Relaxed surfaces of HfGeCu (P-62m)

Miller indices refer to the conventional cell with roughly a = 6.5 Å, c = 3.9 Å. A slab's termination, or an adsorbate's site, needn't be the most stable one. Unless it was free, the lattice is the bulk crystal's, which may come from another functional.

A (11-21) slab (15 Cu, 15 Ge and 15 Hf atoms), relaxed in r2SCAN with the first 15 atoms held:
45
Lattice="7.5748 0 0 -0.7883 7.5336 0 0 0 26.2574" pbc="T T F"
Hf 5.949 3.099 11.067
Hf 2.463 6.239 11.067
Ge 3.787 1.401 11.275
Ge 1 3.913 11.275
Ge 0 0 12.522
Cu 5.109 5.671 12.488
Hf 3.161 3.509 12.937
Cu 2.356 0.57 13.162
Cu 0.321 2.403 13.162
Hf 5.251 0.925 13.562
Hf 0.374 5.319 13.562
Ge 5.787 3.621 13.769
Ge 2.999 6.132 13.769
Cu 0.321 0.357 14.983
Ge 1.999 2.22 15.016
Ge 2.808 3.117 7.529
Cu 1.198 1.33 7.746
Hf 5.949 6.604 8.124
Cu 5.152 3.77 8.232
Cu 3.213 5.516 8.232
Hf 3.938 0.901 8.598
Ge 6.503 1.745 8.553
Hf 0.487 4.011 8.598
Ge 1.059 6.65 8.553
Cu 3.104 3.446 10.024
Ge 4.804 5.333 10.13
Hf 1.149 1.275 10.362
Cu 5.928 0.226 10.677
Cu -0.392 5.919 10.677
Hf 5.112 5.675 15.47
Cu 4.348 2.822 15.686
Cu 2.354 4.618 15.686
Hf 7.236 3.142 16.112
Hf 2.371 7.523 16.112
Ge 5.803 0.802 16.202
Ge 0.193 5.855 16.202
Cu 2.267 2.516 17.58
Ge 3.978 4.416 17.682
Hf 0.358 0.397 17.965
Cu 6.349 5.073 18.093
Cu 4.385 6.843 18.093
Hf 5.202 2.102 18.44
Hf 1.549 5.393 18.44
Ge 3.051 0.476 18.916
Ge 0.156 3.084 18.916

A (20-21) slab (30 Cu, 30 Ge and 30 Hf atoms), relaxed in r2SCAN:
90
Lattice="6.4986 0 0 0 19.2097 0 0 0 26.4015" pbc="T T F"
Cu 1.431 17.373 7.894
Ge 3.171 2.583 8.107
Ge 0.002 12.177 8.099
Hf 1.399 14.5 8.426
Hf 4.806 4.755 8.629
Ge 3.251 9.589 8.566
Cu 5.799 16.585 8.604
Hf 3.707 0.011 8.749
Cu 5.563 2.174 8.697
Cu 2.374 11.903 8.718
Ge 3.398 16.404 8.7
Ge 6.373 19.046 8.691
Ge 0.008 6.903 8.763
Cu 2.416 7.313 8.82
Hf 0.58 9.615 8.769
Hf 1.52 4.603 8.956
Hf 4.739 14.074 8.986
Cu 4.83 11.13 9.712
Cu 1.513 1.543 9.761
Hf 4.619 8.209 10.399
Hf 1.441 17.746 10.546
Ge 3.26 5.81 10.581
Ge 0.039 15.345 10.612
Ge 6.456 3.285 10.702
Ge 3.221 12.767 10.818
Hf 3.694 3.072 10.949
Cu 2.439 10.347 10.903
Hf 0.485 12.655 10.94
Cu 2.528 15.135 10.906
Cu 5.701 0.792 10.953
Cu 5.75 5.657 11.044
Hf 4.689 17.298 11.118
Hf 1.344 7.644 11.335
Ge 3.237 0.442 11.357
Ge 6.471 10.02 11.36
Cu 1.558 4.715 12.095
Cu 4.815 14.299 12.059
Hf 1.287 1.838 12.731
Ge 3.271 8.989 12.788
Hf 4.592 11.42 12.793
Ge 6.496 18.579 12.805
Cu 5.684 3.856 13.109
Ge 3.258 15.988 13.067
Hf 3.787 6.333 13.181
Cu 5.701 8.669 13.25
Cu 2.452 13.55 13.152
Hf 0.538 15.886 13.22
Ge 0.009 6.232 13.334
Cu 2.435 18.363 13.292
Ge 3.247 3.641 13.597
Hf 1.343 10.8 13.609
Ge 0.022 13.23 13.613
Hf 4.536 1.172 13.671
Cu 1.566 7.92 14.343
Cu 4.808 17.504 14.307
Ge 6.487 2.567 15.045
Ge 3.221 12.199 15.042
Hf 4.593 14.575 15.066
Hf 1.44 4.921 15.284
Cu 2.451 2.218 15.448
Cu 2.501 16.563 15.358
Cu 5.777 7.084 15.496
Hf 3.734 9.564 15.462
Cu 5.689 11.872 15.499
Hf 0.444 19.147 15.453
Ge 6.47 9.452 15.584
Ge 3.207 18.934 15.7
Ge 3.289 6.874 15.789
Ge 0.011 16.409 15.821
Hf 4.69 4.473 15.855
Hf 1.37 14.01 16.003
Cu 4.762 1.467 16.641
Cu 1.58 11.089 16.69
Hf 1.49 8.145 17.416
Hf 4.769 17.616 17.445
Hf 3.829 12.605 17.633
Cu 5.666 14.906 17.582
Ge 3.258 15.316 17.639
Cu 2.314 0.835 17.704
Hf 0.458 2.999 17.653
Ge 3.124 3.173 17.711
Ge 0.149 5.815 17.702
Cu 5.623 10.316 17.684
Cu 2.549 5.634 17.798
Ge 0.002 12.63 17.836
Hf 1.557 17.464 17.772
Hf 4.649 7.719 17.975
Ge 6.42 0.426 18.294
Ge 3.251 10.042 18.302
Cu 4.68 4.846 18.507

A (10-10) slab (9 Cu, 9 Ge and 9 Hf atoms), relaxed in r2SCAN with the first 13 atoms held:
27
Lattice="3.8916 0 0 0 6.4986 0 0 0 30.5147" pbc="T T F"
Cu 1.946 4.04 11.759
Cu 1.946 1.668 13.128
Ge 0 3.249 13.128
Hf 0 5.958 13.128
Cu 1.946 4.04 14.497
Ge 1.946 0 15.004
Hf 0 1.895 15.474
Hf 0 5.144 16.41
Ge 1.946 3.249 16.88
Cu 1.946 0.791 17.387
Ge 0 0 18.756
Hf 0 2.709 18.756
Cu 1.946 4.918 18.756
Ge 0 0.086 7.388
Hf 0 2.848 7.579
Cu 1.946 4.951 7.635
Cu 1.946 0.775 8.874
Ge 1.946 3.221 9.398
Hf 0 5.196 9.795
Hf 0 1.856 10.753
Ge 1.946 6.491 11.263
Cu 1.946 0.788 20.118
Ge 1.946 3.223 20.57
Hf 0 5.21 21.261
Hf 0 1.919 22.042
Ge 1.946 0.109 22.585
Cu 1.946 4.121 22.795

A (11-20) slab (12 Cu, 12 Ge and 12 Hf atoms), relaxed in r2SCAN with the first 13 atoms held:
36
Lattice="3.8916 0 0 0 11.2559 0 0 0 27.1195" pbc="T T F"
Ge 1.946 1.876 11.54
Ge 0 5.628 11.54
Ge 1.946 9.38 11.54
Hf 0 0 12.08
Hf 0 3.282 12.894
Hf 0 7.974 12.894
Cu 1.946 5.628 13.121
Cu 1.946 1.369 13.999
Cu 1.946 9.887 13.999
Ge 0 0 14.789
Ge 1.946 3.752 14.789
Ge 1.946 7.504 14.789
Hf 0 5.628 15.33
Cu 1.946 1.398 7.891
Cu 1.946 9.858 7.891
Ge 0 0 8.197
Ge 1.946 3.793 8.271
Ge 1.946 7.463 8.271
Hf 0 5.628 8.747
Hf 0 2.399 9.584
Hf 0 8.857 9.584
Cu 1.946 0 9.985
Cu 1.946 4.245 10.764
Cu 1.946 7.011 10.764
Hf 0 2.349 16.214
Hf 0 8.907 16.214
Cu 1.946 0 16.371
Cu 1.946 4.269 17.192
Cu 1.946 6.986 17.192
Ge 0 5.628 18.002
Ge 1.946 1.906 18.201
Ge 1.946 9.35 18.201
Hf 0 0 18.422
Hf 0 3.372 19.325
Hf 0 7.884 19.325
Cu 1.946 5.628 19.509

A (21-31) slab (18 Cu, 18 Ge and 18 Hf atoms), relaxed in r2SCAN with the first 22 atoms held:
54
Lattice="7.5748 0 0 1.2111 10.067 0 0 0 25.8887" pbc="T T F"
Hf 3.161 0.88 10.923
Ge 5.787 1.719 10.922
Ge 3.999 5.537 11.233
Cu 4.32 8.023 11.258
Ge 2.211 9.354 11.544
Cu 2.321 3.724 11.662
Cu 6.355 6.247 11.712
Hf 1.675 6.69 12.011
Hf 0.374 1.741 12.632
Hf 5.161 3.648 12.789
Ge 7.786 4.488 12.789
Cu 5.109 0.724 13.125
Ge 5.998 8.305 13.1
Ge 2.999 2.055 13.411
Cu 4.32 6.492 13.529
Cu 8.354 9.015 13.579
Hf 3.674 9.459 13.878
Hf 2.373 4.509 14.499
Hf 7.16 6.416 14.656
Ge 2.211 7.256 14.655
Ge 6.786 1.006 14.966
Cu 7.108 3.492 14.991
Ge 8.699 10.012 7.543
Ge 5.652 3.814 7.748
Cu 7.652 2.354 7.862
Cu 7.152 8.357 8.161
Cu 2.171 0.61 8.279
Hf 5.184 1.22 8.336
Hf 5.209 6.189 8.895
Ge 4.931 8.935 8.865
Hf 2.362 8.144 9.082
Ge 2.12 2.848 9.181
Cu 2.374 5.327 9.434
Ge 7.817 6.498 9.566
Cu 0.306 0.943 9.933
Cu 4.391 3.493 9.913
Hf 7.283 3.907 10.091
Hf 7.139 9.024 10.697
Ge 5.01 4.85 15.196
Cu 6.315 9.185 15.341
Cu 1.574 1.761 15.435
Hf 4.394 2.256 15.741
Hf 4.395 7.235 16.416
Hf 1.656 9.154 16.523
Ge 4.231 9.956 16.547
Cu 1.628 6.313 16.834
Ge 1.334 3.865 17
Cu 7.286 2.033 17.331
Cu 3.656 4.633 17.27
Hf 6.459 4.963 17.427
Ge 7.09 7.623 17.355
Hf 5.412 0.256 17.765
Hf 2.623 1.878 18.179
Ge 5.067 2.916 18.488
